Relaxed point defects in Mg3Nb6O11 (P-3m1)

Each is one defect in a periodic cell, named by the atoms that it adds and removes. Nearby atoms may have rearranged, and its site needn't be the most stable one. Unless it was free, the lattice is the bulk crystal's, which may come from another functional.

One interstitial O atom (Mg9Nb18O34, charge -2), loosely relaxed in r2SCAN:
61
Lattice="6.049 0 -7.4665 -3.0245 5.2386 -7.4665 3.0245 5.2386 7.4665" pbc="T T T"
Mg 3.02 5.238 -11.203
O 1.606 4.422 -9.921
O 4.454 4.417 -9.938
O 3.029 6.867 -9.943
Nb 3.03 3.63 -8.607
Nb 1.623 6.064 -8.601
Nb 4.437 6.057 -8.607
O 1.469 2.673 -7.501
O 4.582 2.672 -7.494
O -0.022 5.172 -7.492
O 1.064 7.599 -7.276
O 4.985 7.597 -7.28
Nb 3.03 6.959 -6.359
Nb 6.042 1.62 -6.326
Nb -1.636 4.439 -6.319
Nb 1.627 4.444 -6.322
Nb 4.423 4.443 -6.321
Nb 4.562 9.631 -6.349
O 0.001 3.493 -5.118
O 6.048 3.497 -5.099
O 4.641 0.805 -5.002
O 3.024 3.589 -5.006
O -1.592 6.073 -5.008
O 1.635 6.058 -5.003
O 4.417 6.06 -5.004
O 3.025 8.729 -4.997
O 6.035 8.868 -4.999
Mg 3.025 1.719 -4.335
Mg 0.029 7.003 -4.338
Mg 6.023 7.006 -4.341
Mg 3.026 5.241 -3.737
Mg 0 3.49 -3.164
Mg 6.051 3.491 -3.128
Mg 3.027 8.727 -3.079
O -0.002 1.643 -2.47
O 1.606 4.408 -2.467
O 4.433 4.415 -2.473
O 7.665 4.423 -2.474
O 3.03 6.869 -2.456
O 1.416 9.653 -2.453
O 3.019 1.737 -2.368
O 0.015 6.981 -2.37
O 6.046 6.999 -2.378
Nb 1.392 0.799 -1.153
Nb 1.633 6.029 -1.151
Nb 3.031 3.596 -1.127
Nb 4.447 6.035 -1.135
Nb 7.654 6.047 -1.14
Nb -0.013 8.841 -1.126
O 1.44 2.635 -0.022
O 6.05 3.5 -0.034
O 0.024 5.172 -0.02
O 1.587 7.874 -0.03
O 6.052 5.766 0.186
Nb 4.512 4.387 1.118
Nb 3.034 6.853 1.131
Nb 1.637 4.438 1.152
O 3.041 3.627 2.469
O 4.43 6.043 2.464
O 1.595 6.075 2.458
Mg 3.031 5.241 3.728

One interstitial O atom (Mg9Nb18O34, charge +3, atomic moments summing to 0.9 μB), loosely relaxed in r2SCAN:
61
Lattice="6.049 0 -7.4665 -3.0245 5.2386 -7.4665 3.0245 5.2386 7.4665" pbc="T T T"
Mg 3.057 5.244 -11.165
O 4.457 4.415 -9.904
O 1.598 4.469 -9.918
O 3.069 6.868 -9.894
Nb 2.992 3.621 -8.629
Nb 1.662 6.044 -8.594
Nb 4.463 6.02 -8.595
O 4.532 2.563 -7.514
O 0.031 5.242 -7.446
O 1.549 7.852 -7.449
O 4.578 7.852 -7.428
Nb 6.12 1.626 -6.269
Nb -1.552 4.427 -6.27
Nb 1.644 4.419 -6.282
Nb 4.438 4.359 -6.324
Nb 3.047 6.833 -6.308
Nb 4.687 9.648 -6.278
O 6.093 3.381 -5.112
O 0.001 3.49 -5.1
O 3.151 8.753 -5.127
O 4.662 0.823 -5.021
O 3.03 3.567 -4.998
O 1.627 6.048 -4.993
O 4.443 5.982 -5.032
O -1.558 6.069 -4.967
O 6.081 8.864 -4.991
Mg 6.029 6.972 -4.57
Mg 3.039 1.73 -4.276
Mg 0.057 6.997 -4.256
Mg 3.035 5.209 -3.725
Mg 3.066 8.71 -3.155
Mg 0.017 3.478 -3.132
Mg 6.065 3.468 -3.136
O 5.853 7.106 -2.65
O 2.97 6.86 -2.451
O -0.036 1.618 -2.422
O 1.622 4.385 -2.43
O 4.455 4.408 -2.445
O 7.648 4.444 -2.406
O 1.439 9.656 -2.427
O 3.005 1.684 -2.285
O 0.04 7.053 -2.264
Nb 7.207 6.291 -1.533
Nb 4.396 6.066 -1.169
Nb 1.472 0.792 -1.141
Nb 3.056 3.598 -1.135
Nb 1.636 6.008 -1.128
Nb 0.039 8.813 -1.109
O 8.65 5.516 -0.357
O 1.527 2.594 0.002
O 0.023 5.208 0.039
O 6.074 5.263 -0.041
O 1.514 7.836 0.044
O 4.504 7.871 -0.015
Nb 1.663 4.403 1.179
Nb 4.476 4.435 1.156
Nb 3.049 6.852 1.177
O 3.087 3.597 2.476
O 1.633 6.03 2.477
O 4.469 6.057 2.472
Mg 3.049 5.229 3.75

Mg in place of one Nb atom (Mg10Nb17O33, charge +1), loosely relaxed in r2SCAN:
60
Lattice="6.049 0 -7.4665 -3.0245 5.2386 -7.4665 3.0245 5.2386 7.4665" pbc="T T T"
Mg 3.029 5.228 -11.195
O 1.627 4.385 -9.909
O 4.466 4.392 -9.877
O 3.042 6.841 -9.904
Nb 3.047 3.573 -8.599
Nb 1.635 6.017 -8.605
Nb 4.466 6.03 -8.598
O 1.531 2.608 -7.452
O 0.001 5.223 -7.474
O 6.03 5.213 -7.455
O 1.515 7.835 -7.463
O 4.538 7.844 -7.455
O 4.534 2.638 -7.43
Nb 6.035 1.634 -6.326
Nb -1.636 4.435 -6.321
Nb 1.596 4.388 -6.267
Nb 3.052 6.865 -6.292
Nb 4.641 9.678 -6.316
Mg 4.638 4.298 -6.06
O 3.008 8.693 -5.156
O 6.103 3.446 -5.093
O -0.002 3.506 -5.131
O 4.625 0.815 -5.001
O 2.981 3.614 -5.04
O 1.596 6.046 -5.024
O -1.61 6.05 -5.009
O 4.399 6.062 -5.029
O 6.042 8.835 -5.011
Mg 3.018 1.768 -4.319
Mg -0.017 6.994 -4.317
Mg 6.01 6.969 -4.337
Mg 3.04 5.219 -3.747
Mg 0.012 3.483 -3.163
Mg 3.032 8.721 -3.173
Mg 6.064 3.457 -3.146
O -0.004 1.638 -2.47
O 1.606 4.409 -2.465
O 4.452 4.406 -2.462
O 3.01 6.87 -2.47
O 1.416 9.646 -2.468
O 7.644 4.425 -2.447
O 6.027 7.041 -2.358
O 3.052 1.716 -2.346
O -0.059 6.976 -2.339
Nb 1.402 0.804 -1.168
Nb 3.027 3.599 -1.155
Nb 4.413 6.043 -1.164
Nb 7.648 6.084 -1.157
Nb -0.011 8.858 -1.155
Nb 1.608 6.027 -1.148
O 1.515 2.608 -0.011
O 6.041 5.241 -0.006
O 1.505 7.859 -0.009
Nb 1.592 4.43 1.14
Nb 4.416 4.428 1.143
Nb 3.009 6.851 1.138
O 4.436 6.061 2.448
O 3.019 3.604 2.452
O 1.594 6.06 2.455
Mg 3.01 5.234 3.724

Mg in place of one Nb atom (Mg10Nb17O33, charge +3), loosely relaxed in r2SCAN:
60
Lattice="6.049 0 -7.4665 -3.0245 5.2386 -7.4665 3.0245 5.2386 7.4665" pbc="T T T"
Mg 3.032 5.232 -11.194
O 1.658 4.375 -9.88
O 4.486 4.388 -9.885
O 3.086 6.818 -9.856
Nb 3.064 3.506 -8.627
Nb 4.55 6.046 -8.627
Nb 1.704 5.969 -8.534
O 0.02 5.212 -7.464
O 1.546 7.833 -7.458
O 4.511 2.683 -7.419
O 5.978 5.203 -7.422
O 4.553 7.858 -7.435
Nb 6.04 1.648 -6.326
Nb -1.648 4.444 -6.326
Nb 4.623 9.709 -6.311
Nb 1.539 4.358 -6.232
Nb 3.029 6.946 -6.238
Mg 4.677 4.268 -6.022
O 6.123 3.435 -5.071
O -0.027 3.512 -5.141
O 2.972 3.641 -5.112
O 4.363 6.05 -5.113
O 3.003 8.71 -5.124
O 4.621 0.839 -5.002
O 1.589 6.048 -4.997
O -1.624 6.056 -5.021
O 6.023 8.85 -5.025
Mg 6.009 6.973 -4.391
Mg 3.018 1.764 -4.299
Mg -0.033 7.006 -4.343
Mg 3.023 5.22 -3.744
Mg 0.012 3.47 -3.166
Mg 6.074 3.44 -3.12
Mg 3.028 8.733 -3.122
O -0.002 1.634 -2.467
O 1.616 4.385 -2.47
O 4.444 4.392 -2.481
O 3.007 6.856 -2.46
O 1.41 9.657 -2.462
O 7.644 4.433 -2.438
O -0.074 6.995 -2.371
O 6.002 7.046 -2.406
O 3.127 1.683 -2.302
Nb 1.412 0.804 -1.17
Nb 3.035 3.576 -1.157
Nb 1.567 6.028 -1.178
Nb 4.413 6.03 -1.183
Nb 7.632 6.093 -1.185
Nb -0.018 8.87 -1.156
O 1.519 2.606 -0.015
O 6.033 5.246 -0.019
O 4.549 7.822 0.011
O 1.495 7.858 -0.022
Nb 1.591 4.415 1.146
Nb 4.418 4.444 1.15
Nb 2.993 6.856 1.129
O 3.024 3.615 2.439
O 1.587 6.053 2.439
O 4.428 6.08 2.437
Mg 3.009 5.239 3.721

Mg in place of one Nb atom (Mg10Nb17O33, charge -1), loosely relaxed in r2SCAN:
60
Lattice="6.049 0 -7.4665 -3.0245 5.2386 -7.4665 3.0245 5.2386 7.4665" pbc="T T T"
Mg 3.032 5.257 -11.202
O 1.584 4.41 -9.957
O 4.422 4.355 -9.94
O 3.034 6.858 -9.913
Nb 3.007 3.586 -8.668
Nb 1.62 6.041 -8.624
Nb 4.399 5.958 -8.544
O 1.556 2.61 -7.468
O 4.524 2.571 -7.464
O -0.008 5.233 -7.476
O 6.041 5.223 -7.436
O 4.533 7.842 -7.439
Nb 6.039 1.635 -6.343
Nb -1.622 4.452 -6.326
Nb 1.693 4.466 -6.329
Nb 3.003 6.905 -6.299
Nb 4.645 9.676 -6.309
Mg 4.615 4.348 -6.083
O 0.028 3.527 -5.152
O 6.077 3.477 -5.113
O 3.005 8.769 -5.108
O 4.628 0.835 -5.007
O 3.023 3.64 -5.032
O -1.607 6.07 -5.007
O 1.605 6.126 -5.005
O 4.419 6.114 -5.001
O 6.059 8.854 -5.001
Mg 3.023 1.799 -4.338
Mg -0.022 6.996 -4.283
Mg 6.024 6.98 -4.34
Mg 3.05 5.254 -3.771
Mg 0.005 3.487 -3.192
Mg 6.055 3.465 -3.162
Mg 3.009 8.726 -3.165
O 0.001 1.631 -2.487
O 1.596 4.426 -2.477
O 4.444 4.409 -2.465
O 7.648 4.397 -2.465
O 3.009 6.884 -2.461
O 1.4 9.632 -2.47
O 3.012 1.752 -2.372
O 6.054 6.966 -2.382
O -0.055 6.949 -2.322
Nb 1.394 0.792 -1.164
Nb 3.008 3.623 -1.154
Nb 4.424 6.047 -1.164
Nb 7.668 6.063 -1.161
Nb 1.598 6.044 -1.146
Nb -0.022 8.837 -1.137
O 1.522 2.613 -0.011
O 4.522 2.638 -0.024
O 6.047 5.228 -0.011
O 1.511 7.865 0.002
Nb 1.606 4.448 1.136
Nb 4.415 4.446 1.137
Nb 3.033 6.88 1.133
O 3.024 3.607 2.457
O 1.615 6.079 2.455
O 4.446 6.073 2.451
Mg 3.017 5.234 3.727

Mg in place of one Nb atom (Mg10Nb17O33, charge +2, atomic moments summing to 0.8 μB), loosely relaxed in r2SCAN:
60
Lattice="6.049 0 -7.4665 -3.0245 5.2386 -7.4665 3.0245 5.2386 7.4665" pbc="T T T"
Mg 3.03 5.23 -11.195
O 1.644 4.377 -9.894
O 4.474 4.388 -9.881
O 3.064 6.829 -9.88
Nb 3.057 3.529 -8.617
Nb 1.674 5.99 -8.565
Nb 4.503 6.038 -8.607
O 0.012 5.217 -7.469
O 1.528 7.832 -7.461
O 4.522 2.668 -7.423
O 6.004 5.206 -7.438
O 4.544 7.853 -7.447
Nb 6.036 1.644 -6.323
Nb -1.639 4.441 -6.322
Nb 3.043 6.894 -6.275
Nb 4.626 9.693 -6.312
Nb 1.568 4.37 -6.249
Mg 4.666 4.288 -6.033
O 6.112 3.441 -5.079
O -0.011 3.515 -5.134
O 2.98 3.628 -5.08
O 4.383 6.058 -5.067
O 3.004 8.693 -5.142
O 4.622 0.826 -5.002
O 1.592 6.046 -5.012
O -1.618 6.054 -5.015
O 6.033 8.845 -5.02
Mg 6.01 6.973 -4.368
Mg 3.019 1.767 -4.309
Mg -0.026 6.999 -4.329
Mg 3.032 5.222 -3.746
Mg 0.013 3.478 -3.163
Mg 3.03 8.728 -3.151
Mg 6.069 3.449 -3.131
O -0.002 1.637 -2.469
O 1.612 4.398 -2.469
O 4.447 4.398 -2.471
O 3.007 6.865 -2.468
O 1.414 9.653 -2.465
O 7.645 4.431 -2.442
O -0.073 6.984 -2.353
O 6.011 7.043 -2.387
O 3.096 1.696 -2.325
Nb 1.41 0.807 -1.171
Nb 3.03 3.587 -1.156
Nb 1.585 6.032 -1.169
Nb 4.409 6.035 -1.175
Nb 7.635 6.092 -1.173
Nb -0.014 8.864 -1.158
O 1.517 2.606 -0.011
O 6.035 5.243 -0.013
O 4.554 7.831 0.015
O 1.501 7.861 -0.016
Nb 1.594 4.422 1.144
Nb 4.415 4.435 1.148
Nb 3 6.858 1.138
O 3.022 3.609 2.447
O 1.591 6.056 2.448
O 4.433 6.07 2.442
Mg 3.01 5.237 3.723

Mg in place of one O atom (Mg10Nb18O32, charge +2), loosely relaxed in r2SCAN:
60
Lattice="6.049 0 -7.4665 -3.0245 5.2386 -7.4665 3.0245 5.2386 7.4665" pbc="T T T"
Mg 3.033 5.302 -11.241
O 1.614 4.448 -9.989
O 4.445 4.452 -9.986
O 3.028 7.035 -9.94
Nb 3.026 3.629 -8.668
Nb 1.61 6.021 -8.66
Nb 4.451 6.032 -8.67
O 4.447 7.942 -7.575
O 4.53 2.631 -7.511
O 0.01 5.274 -7.512
Nb 6.059 1.7 -6.382
Nb 4.462 4.421 -6.365
Nb 1.632 4.433 -6.348
Nb -1.609 4.482 -6.346
Nb 3.033 6.844 -6.326
Nb 4.674 9.731 -6.316
O -0.008 3.509 -5.178
O 3.03 8.746 -5.186
O 1.605 6.071 -5.053
O 4.626 0.867 -5.047
O 3.032 3.617 -5.036
O -1.605 6.103 -5.042
O 4.452 6.079 -5.042
O 6.055 8.879 -5.049
Mg 3.01 1.77 -4.336
Mg 0.009 6.999 -4.335
Mg 6.054 7.024 -4.342
Mg 6.051 3.516 -3.862
Mg 3.044 5.239 -3.777
Mg -0.001 3.513 -3.233
Mg 3.025 8.75 -3.231
O -0.012 1.653 -2.525
O 1.613 4.433 -2.52
O 4.564 4.364 -2.472
O 7.529 4.37 -2.471
O 3.031 6.887 -2.522
O 1.405 9.674 -2.522
O 3.021 1.769 -2.375
O 0.001 7.005 -2.379
O 6.056 7.012 -2.378
Mg 6.048 3.513 -1.337
Nb 1.407 0.83 -1.213
Nb 2.979 3.636 -1.2
Nb 1.613 6.076 -1.21
Nb 4.399 6.098 -1.198
Nb 7.692 6.102 -1.208
Nb 0.043 8.888 -1.184
O 1.517 2.648 -0.054
O 4.629 2.69 -0.115
O 6.043 5.163 -0.109
O -0.008 5.272 -0.044
O 1.497 7.885 -0.038
O 4.551 7.859 -0.037
Nb 1.577 4.442 1.094
Nb 4.386 4.461 1.147
Nb 3.009 6.884 1.111
O 3.008 3.614 2.425
O 1.597 6.082 2.424
O 4.437 6.081 2.414
Mg 2.992 5.251 3.688

Nb in place of one Mg atom (Mg8Nb19O33, charge +1), loosely relaxed in r2SCAN:
60
Lattice="6.049 0 -7.4665 -3.0245 5.2386 -7.4665 3.0245 5.2386 7.4665" pbc="T T T"
Nb 3.026 5.108 -11.023
O 1.414 4.425 -9.98
O 4.641 4.425 -9.984
O 3.02 6.895 -10.015
Nb 3.023 3.65 -8.673
Nb 1.595 6.06 -8.577
Nb 4.456 6.052 -8.58
O 4.554 2.609 -7.461
O -0.014 5.226 -7.455
O 1.521 7.859 -7.471
O 4.533 7.863 -7.464
Nb 6.044 1.629 -6.321
Nb -1.609 4.413 -6.334
Nb 1.636 4.429 -6.316
Nb 4.418 4.43 -6.318
Nb 3.024 6.843 -6.32
Nb 4.621 9.664 -6.328
O 0.011 3.488 -5.143
O 6.038 3.486 -5.131
O 3.022 8.707 -5.134
O 3.026 3.578 -5.012
O 1.602 6.046 -4.994
O 4.447 6.043 -4.998
O 4.633 0.79 -4.941
O -1.615 6.032 -4.949
O 6.049 8.807 -4.932
Mg 3.006 1.742 -4.286
Mg 6.052 6.905 -4.283
Mg 0.017 6.979 -4.287
Mg 3.036 5.221 -3.733
Mg 0.131 3.426 -3.206
Mg 6.048 3.543 -3.187
Mg 2.896 8.663 -3.198
O 0.008 1.618 -2.463
O 1.642 4.402 -2.457
O 4.457 4.419 -2.452
O 7.641 4.426 -2.452
O 3.016 6.853 -2.465
O 1.383 9.649 -2.456
O 3.02 1.745 -2.332
O -0.001 6.99 -2.333
O 6.055 7.018 -2.337
Nb 1.4 0.795 -1.15
Nb 3.037 3.612 -1.131
Nb 1.626 6.024 -1.149
Nb 4.423 6.051 -1.145
Nb 7.671 6.06 -1.144
Nb -0.015 8.846 -1.14
O 1.518 2.596 0.023
O 0.005 5.226 0.005
O 6.059 5.237 0.012
O 1.498 7.853 0.009
O 4.524 7.859 -0.015
Nb 3.036 6.858 1.133
Nb 1.63 4.425 1.154
Nb 4.423 4.432 1.159
O 3.027 3.588 2.472
O 1.611 6.055 2.458
O 4.443 6.056 2.468
Mg 3.013 5.23 3.733

Nb in place of one Mg atom (Mg8Nb19O33, charge +3), loosely relaxed in r2SCAN:
60
Lattice="6.049 0 -7.4665 -3.0245 5.2386 -7.4665 3.0245 5.2386 7.4665" pbc="T T T"
Mg 3.02 5.175 -11.222
O 3.023 6.89 -9.972
O 1.611 4.412 -9.925
O 4.438 4.418 -9.924
Nb 3.023 3.597 -8.622
Nb 1.577 6 -8.592
Nb 4.482 6.006 -8.598
O 0.008 5.238 -7.461
O 4.508 7.879 -7.523
O 4.535 2.611 -7.45
O 6.043 5.237 -7.446
Nb 6.057 1.616 -6.32
Nb -1.612 4.447 -6.297
Nb 1.622 4.417 -6.294
Nb 4.413 4.433 -6.306
Nb 3.032 6.868 -6.329
Nb 4.634 9.683 -6.318
O 3.028 8.726 -5.153
O -0.006 3.487 -5.134
O 4.632 0.822 -5.007
O 3.028 3.605 -4.987
O -1.613 6.069 -4.991
O 1.603 6.069 -5.034
O 4.435 6.062 -5.006
O 6.04 8.842 -5.032
O 6.053 3.503 -4.896
Mg 3.004 1.735 -4.313
Mg 0.02 6.977 -4.311
Mg 6.046 7.011 -4.32
Mg 2.965 5.277 -3.756
Mg 0 3.489 -3.176
Mg 3.023 8.726 -3.186
Nb 6.048 3.491 -3.046
O -0.002 1.629 -2.465
O 1.608 4.419 -2.459
O 4.451 4.398 -2.502
O 7.641 4.41 -2.503
O 3.025 6.869 -2.461
O 1.414 9.654 -2.457
O 6.053 6.968 -2.351
O 3.032 1.749 -2.341
O -0.01 6.987 -2.343
Nb 1.408 0.808 -1.164
Nb 1.616 6.052 -1.159
Nb 2.966 3.589 -1.124
Nb 4.416 6.096 -1.126
Nb 7.675 6.105 -1.133
Nb 0.051 8.836 -1.113
O 4.567 2.631 -0.062
O 1.509 2.628 0.013
O 6.044 5.21 -0.049
O 4.542 7.841 0.008
O 1.508 7.868 0.008
Nb 4.424 4.416 1.146
Nb 1.628 4.444 1.157
Nb 3.014 6.865 1.162
O 4.453 6.052 2.431
O 3.026 3.605 2.464
O 1.607 6.056 2.474
Mg 3.085 5.267 3.709

Nb in place of one Mg atom (Mg8Nb19O33, charge -1, atomic moments summing to 1.8 μB), loosely relaxed in r2SCAN:
60
Lattice="6.049 0 -7.4665 -3.0245 5.2386 -7.4665 3.0245 5.2386 7.4665" pbc="T T T"
Nb 3.025 5.228 -11.126
O 1.495 4.309 -9.965
O 4.563 4.32 -9.963
O 3.016 7.031 -9.941
Nb 1.622 6.023 -8.652
Nb 4.421 6.03 -8.658
Nb 3.026 3.586 -8.605
O 4.543 2.605 -7.461
O -0.006 5.223 -7.463
O 4.536 7.856 -7.463
Nb 3.029 6.845 -6.359
Nb 6.046 1.636 -6.325
Nb -1.621 4.431 -6.277
Nb 1.628 4.444 -6.338
Nb 4.412 4.437 -6.34
Nb 4.652 9.664 -6.272
O 0.02 3.483 -5.127
O 6.038 3.508 -5.134
O 3.011 8.707 -5.129
O 4.558 0.88 -4.953
O 3.014 3.606 -5.003
O 4.439 6.043 -5.004
O -1.542 6.129 -4.954
O 1.61 6.063 -5.006
O 6.057 8.708 -4.968
Mg 2.963 1.787 -4.282
Mg 6.047 6.892 -4.276
Mg 0.062 7.017 -4.279
Mg 3.02 5.233 -3.745
Mg 0.089 3.419 -3.188
Mg 6.051 3.588 -3.192
Mg 2.936 8.663 -3.191
O 0.016 1.606 -2.458
O 1.621 4.403 -2.467
O 4.437 4.43 -2.472
O 7.661 4.422 -2.455
O 3.01 6.849 -2.468
O 1.405 9.632 -2.452
O 3.007 1.735 -2.339
O 0.011 6.989 -2.337
O 6.06 6.952 -2.331
Nb 1.406 0.776 -1.125
Nb 3.032 3.604 -1.133
Nb 1.62 6.028 -1.141
Nb 4.422 6.035 -1.142
Nb 7.683 6.028 -1.125
Nb -0.009 8.846 -1.105
O 1.514 2.613 0.004
O 4.532 2.615 -0.011
O 0.006 5.228 -0.009
O 6.05 5.227 0.014
O 1.514 7.848 0.018
O 4.533 7.839 0.004
Nb 1.625 4.426 1.146
Nb 4.427 4.425 1.146
Nb 3.024 6.854 1.137
O 3.033 3.603 2.475
O 1.612 6.035 2.477
O 4.437 6.052 2.474
Mg 3.029 5.224 3.746

Nb in place of one Mg atom (Mg8Nb19O33, charge -3), loosely relaxed in r2SCAN:
60
Lattice="6.049 0 -7.4665 -3.0245 5.2386 -7.4665 3.0245 5.2386 7.4665" pbc="T T T"
Nb 3.016 5.304 -10.933
O 1.52 4.2 -9.963
O 4.532 4.228 -9.967
O 3.026 7.157 -9.878
Nb 1.612 6.011 -8.742
Nb 4.436 6.019 -8.726
Nb 3.029 3.524 -8.549
O -0.02 5.198 -7.471
O 4.548 2.596 -7.445
O 4.535 7.872 -7.445
Nb 1.624 4.457 -6.356
Nb 4.418 4.456 -6.354
Nb 3.022 6.838 -6.398
Nb 6.059 1.622 -6.325
Nb -1.632 4.435 -6.281
Nb 4.662 9.667 -6.283
O 0.017 3.476 -5.13
O 6.045 3.512 -5.139
O 3.008 8.709 -5.137
O 3.016 3.611 -5.004
O 1.602 6.074 -5.011
O 4.442 6.065 -5.006
O 4.595 0.868 -4.919
O -1.568 6.11 -4.912
O 6.05 8.783 -4.937
Mg 2.982 1.787 -4.305
Mg 6.04 6.945 -4.284
Mg 0.046 7.012 -4.29
Mg 3.013 5.239 -3.76
Mg 0.086 3.406 -3.197
Mg 6.054 3.649 -3.205
Mg 2.934 8.647 -3.204
O 0.021 1.604 -2.47
O 1.609 4.404 -2.494
O 4.423 4.441 -2.496
O 7.676 4.433 -2.469
O 3.005 6.842 -2.489
O 1.419 9.631 -2.468
O 2.991 1.741 -2.361
O 6.062 6.912 -2.335
O 0.028 6.997 -2.347
Nb 1.4 0.767 -1.116
Nb 3.028 3.607 -1.129
Nb 1.626 6.02 -1.138
Nb 4.409 6.025 -1.14
Nb 7.698 6.018 -1.115
Nb -0.006 8.853 -1.09
O 1.521 2.604 0.009
O 4.53 2.623 -0.008
O 0.017 5.205 -0.028
O 6.051 5.233 0.018
O 1.507 7.847 0.028
O 4.534 7.827 0.017
Nb 1.629 4.43 1.137
Nb 4.42 4.421 1.133
Nb 3.019 6.845 1.13
O 3.034 3.6 2.49
O 1.596 6.039 2.498
O 4.448 6.05 2.483
Mg 3.036 5.227 3.742

Nb in place of one O atom (Mg9Nb19O32, charge +1), loosely relaxed in r2SCAN:
60
Lattice="6.049 0 -7.4665 -3.0245 5.2386 -7.4665 3.0245 5.2386 7.4665" pbc="T T T"
Mg 2.984 5.232 -11.195
O 3.01 6.855 -9.979
O 1.443 4.383 -9.929
O 4.389 4.402 -9.922
Nb 3.001 3.628 -8.569
Nb 4.397 6.045 -8.624
Nb 1.591 6.112 -8.631
O 4.546 2.63 -7.471
O 6.041 5.222 -7.47
O 4.529 7.873 -7.514
O 1.535 2.597 -7.364
Nb 3.02 6.849 -6.377
Nb 4.694 9.682 -6.372
Nb 6.07 1.635 -6.344
Nb 4.414 4.454 -6.299
Nb -1.524 4.431 -6.177
Nb 1.61 4.471 -6.203
O 3.052 8.741 -5.342
O 6.041 3.487 -5.116
O 4.639 0.811 -5.03
O 0.016 3.492 -4.991
O 3.055 3.612 -4.97
O -1.598 6.059 -4.966
O 1.602 6.109 -4.953
O 4.431 6.107 -4.994
O 6.014 8.843 -4.985
Mg 3.038 1.751 -4.331
Mg -0.018 7.002 -4.263
Mg 6.061 6.981 -4.286
Mg 3.041 5.273 -3.722
Mg 3.033 8.695 -3.524
Mg 6.062 3.5 -3.163
Mg -0.013 3.5 -3.066
O 0.012 1.614 -2.501
O 7.694 4.4 -2.462
O 1.603 4.458 -2.468
O 4.46 4.464 -2.476
O 1.554 9.638 -2.516
O 3.011 1.811 -2.372
O 3.01 7.037 -2.399
O 0 7 -2.315
O 6.047 7.013 -2.321
Nb 1.45 0.884 -1.169
Nb 3.025 3.646 -1.158
Nb 7.705 6.054 -1.172
Nb 1.601 6.014 -1.12
Nb 4.446 6.034 -1.141
Nb 0.044 8.832 -1.137
Nb 2.934 8.944 -0.972
O 1.543 2.626 -0.014
O 4.493 2.619 -0.023
O 6.064 5.246 -0.027
O 1.416 7.773 0.155
Nb 4.419 4.434 1.122
Nb 1.609 4.414 1.18
Nb 3.023 6.838 1.209
O 3.047 3.589 2.466
O 1.595 6.019 2.5
O 4.471 6.014 2.484
Mg 3.039 5.217 3.734

Nb in place of one O atom (Mg9Nb19O32, charge +3), loosely relaxed in r2SCAN:
60
Lattice="6.049 0 -7.4665 -3.0245 5.2386 -7.4665 3.0245 5.2386 7.4665" pbc="T T T"
Mg 3.021 5.384 -11.236
O 1.607 4.407 -9.994
O 4.425 4.394 -9.978
O 3.041 6.891 -9.862
Nb 2.985 3.573 -8.664
Nb 4.465 5.958 -8.664
Nb 1.614 5.963 -8.646
O 1.622 7.868 -7.56
O 4.48 7.896 -7.552
O 4.507 2.614 -7.543
O 0.006 5.273 -7.493
Nb 6.063 1.729 -6.381
Nb 4.46 4.35 -6.351
Nb -1.607 4.531 -6.359
Nb 4.647 9.777 -6.353
Nb 1.611 4.395 -6.335
Nb 3.055 6.821 -6.332
O -0.052 3.479 -5.182
O 3.072 8.713 -5.198
O 4.617 0.9 -5.079
O -1.611 6.142 -5.056
O 1.593 6.052 -5.054
O 3 3.615 -5.009
O 4.545 5.977 -4.964
O 6.04 9.05 -5.05
Mg 6.065 7.302 -4.541
Mg 3.039 1.777 -4.309
Mg -0.01 7.009 -4.314
Nb 6.045 4.828 -3.806
Mg 2.906 5.225 -3.764
Mg -0.004 3.494 -3.222
Mg 3.023 8.718 -3.231
O 6.046 6.686 -2.682
O 0.022 1.622 -2.561
O 4.523 4.313 -2.491
O 7.58 4.323 -2.5
O 1.568 4.426 -2.474
O 2.998 6.849 -2.517
O 1.455 9.667 -2.498
O 3.052 1.766 -2.342
O -0.004 6.992 -2.338
Mg 6.066 3.368 -1.423
Nb 1.427 0.843 -1.216
Nb 2.998 3.608 -1.186
Nb 1.588 6.07 -1.177
Nb 4.367 6.078 -1.171
Nb 7.722 6.105 -1.215
Nb 0.045 8.874 -1.17
O 6.041 5.104 -0.201
O 1.53 2.646 -0.05
O 0 5.205 -0.026
O 4.505 7.829 -0.035
O 1.472 7.876 0.017
Nb 1.571 4.398 1.12
Nb 4.418 4.429 1.138
Nb 2.996 6.86 1.123
O 3.048 3.61 2.433
O 4.469 6.059 2.405
O 1.514 5.992 2.524
Mg 3.138 5.227 3.689

Nb in place of one O atom (Mg9Nb19O32, charge +5), loosely relaxed in r2SCAN:
60
Lattice="6.049 0 -7.4665 -3.0245 5.2386 -7.4665 3.0245 5.2386 7.4665" pbc="T T T"
Mg 3.022 5.396 -11.239
O 1.61 4.394 -9.988
O 4.427 4.381 -9.961
O 3.049 6.879 -9.859
Nb 2.981 3.567 -8.678
Nb 1.608 5.962 -8.656
Nb 4.48 5.958 -8.668
O 4.474 7.907 -7.567
O 4.496 2.608 -7.529
O 0.007 5.271 -7.496
Nb 6.062 1.738 -6.376
Nb -1.595 4.531 -6.355
Nb 4.634 9.778 -6.355
Nb 4.478 4.344 -6.328
Nb 1.602 4.4 -6.331
Nb 3.055 6.822 -6.332
O -0.053 3.481 -5.183
O 3.071 8.713 -5.212
O 4.624 0.908 -5.097
O 1.609 6.062 -5.068
O -1.616 6.151 -5.07
O 6.036 9.078 -5.061
O 2.996 3.619 -5.024
O 4.573 5.978 -4.948
Mg 6.068 7.363 -4.475
Mg 3.037 1.779 -4.32
Mg -0.012 7.012 -4.312
Nb 6.047 4.832 -3.856
Mg 2.9 5.225 -3.766
Mg 0.003 3.49 -3.217
Mg 3.016 8.714 -3.236
O 0.009 1.615 -2.553
O 6.043 6.709 -2.647
O 4.565 4.31 -2.52
O 7.541 4.318 -2.526
O 1.594 4.408 -2.455
O 3.001 6.843 -2.506
O 1.431 9.647 -2.488
O 3.048 1.76 -2.347
O 0.007 6.984 -2.334
Mg 6.072 3.357 -1.428
Nb 1.427 0.832 -1.224
Nb 2.989 3.587 -1.186
Nb 1.588 6.069 -1.179
Nb 4.377 6.086 -1.176
Nb 7.709 6.116 -1.224
Nb 0.057 8.862 -1.166
O 6.036 5.128 -0.192
O 4.664 2.641 -0.118
O 1.546 2.651 -0.056
O 0.007 5.196 -0.027
O 4.501 7.814 -0.02
O 1.446 7.864 0.037
Nb 1.559 4.381 1.143
Nb 4.425 4.422 1.138
Nb 3.002 6.87 1.129
O 3.055 3.614 2.427
O 4.447 6.063 2.392
O 1.471 5.983 2.536
Mg 3.143 5.222 3.691
